Relaxed point defects in NbAsO5 (Pna21)

Each is one defect in a periodic cell, named by the atoms that it adds and removes. Nearby atoms may have rearranged, and its site needn't be the most stable one. Unless it was free, the lattice is the bulk crystal's, which may come from another functional.

One O vacancy (As16Nb16O79), relaxed in r2SCAN:
111
Lattice="0 -6.7981 -10.8534 0 0 -21.7069 11.6464 13.5963 10.8534" pbc="T T T"
Nb 0.605 -5.785 -31.153
O 1.289 -4.531 -29.74
As 1.775 -3.576 -28.442
O 0.039 -6.613 -27.35
O 1.462 -4.275 -26.967
O 4.396 -1.379 -26.846
Nb 0.667 -5.726 -25.753
As 4.03 -0.233 -25.696
O 1.336 -4.649 -24.196
O 4.319 -0.784 -24.147
O 1.021 -2.127 -23.113
As 1.811 -3.598 -22.97
O 0.122 -6.599 -21.936
O 5.875 3.17 -21.915
O 1.552 -4.245 -21.459
O 4.468 -1.251 -21.45
O 2.425 0.327 -20.543
O 8.219 3.414 -20.487
Nb 6.561 2.348 -20.381
Nb 0.66 -5.732 -20.345
As 4.008 -0.195 -20.245
O 4.947 1.192 -20.249
O 5.745 3.638 -19.212
O 1.284 -4.633 -18.753
O 4.04 -0.912 -18.745
O 3.43 3.44 -17.762
O 0.993 -2.116 -17.655
O 9.224 6.638 -17.736
Nb 5.122 4.451 -17.642
As 1.779 -3.598 -17.545
O 6.782 5.532 -17.506
As 7.594 6.999 -17.501
O 0.093 -6.585 -16.468
O 5.884 3.134 -16.494
O 1.486 -4.216 -16.025
O 4.532 -1.246 -16.029
O 7.473 7.705 -16
O 2.367 0.105 -15.075
O 8.173 3.297 -15.051
O 4.797 1.248 -14.866
Nb 6.476 2.285 -14.919
O 10.605 8.888 -14.902
Nb 0.726 -5.651 -14.834
As 3.994 -0.226 -14.83
O 5.731 3.621 -13.772
O 1.295 -4.616 -13.32
O 4.151 -0.869 -13.301
O 7.067 8.076 -13.299
O 10.131 10.984 -13.257
O 9.285 6.772 -12.387
O 3.456 3.501 -12.288
Nb 5.158 4.506 -12.212
O 6.833 5.569 -12.186
As 7.656 7.036 -12.127
O 0.816 -2.309 -12.049
As 1.679 -3.819 -11.804
O 0.122 -6.558 -11.098
O 5.963 3.216 -11.051
O 4.49 -1.273 -10.562
O 7.45 7.683 -10.596
O 10.427 11.5 -10.546
O 10.62 8.929 -9.565
O 2.361 0.066 -9.513
O 4.783 1.274 -9.544
Nb 6.506 2.275 -9.512
O 8.249 3.171 -9.482
As 4.012 -0.205 -9.371
As 9.871 10.417 -9.408
O 5.698 3.583 -8.357
O 11.505 13.406 -8.358
O 7.311 8.218 -7.857
O 10.125 10.993 -7.861
O 4.294 -0.812 -7.841
O 6.695 5.668 -7.003
O 1.05 -2.072 -6.801
O 3.434 3.445 -6.803
Nb 5.114 4.485 -6.822
O 9.222 6.618 -6.789
As 7.604 7.051 -6.707
Nb 10.903 12.446 -6.675
O 5.967 3.264 -5.641
O 7.307 7.576 -5.15
O 10.323 11.435 -5.122
O 4.865 1.199 -4.251
O 2.389 0.124 -4.096
Nb 6.488 2.341 -4.067
O 8.183 3.361 -4.057
O 10.61 8.914 -4.073
As 9.798 10.361 -3.92
O 5.581 3.547 -2.923
O 11.604 13.33 -2.933
O 7.164 8.069 -2.448
O 10.002 11.024 -2.415
O 6.722 5.514 -1.458
Nb 4.981 4.439 -1.351
O 9.216 6.627 -1.397
O 3.307 3.528 -1.322
As 7.563 6.941 -1.275
Nb 10.97 12.476 -1.328
O 7.309 7.573 0.255
O 10.088 11.653 0.312
O 10.81 9.125 1.077
As 9.853 10.469 1.466
O 11.494 13.413 2.508
O 7.055 7.992 2.982
O 10.169 10.962 3.015
Nb 10.977 12.547 4.141
O 10.373 11.414 5.723
As 9.843 10.381 6.919
O 11.513 13.395 7.924
Nb 10.956 12.51 9.481
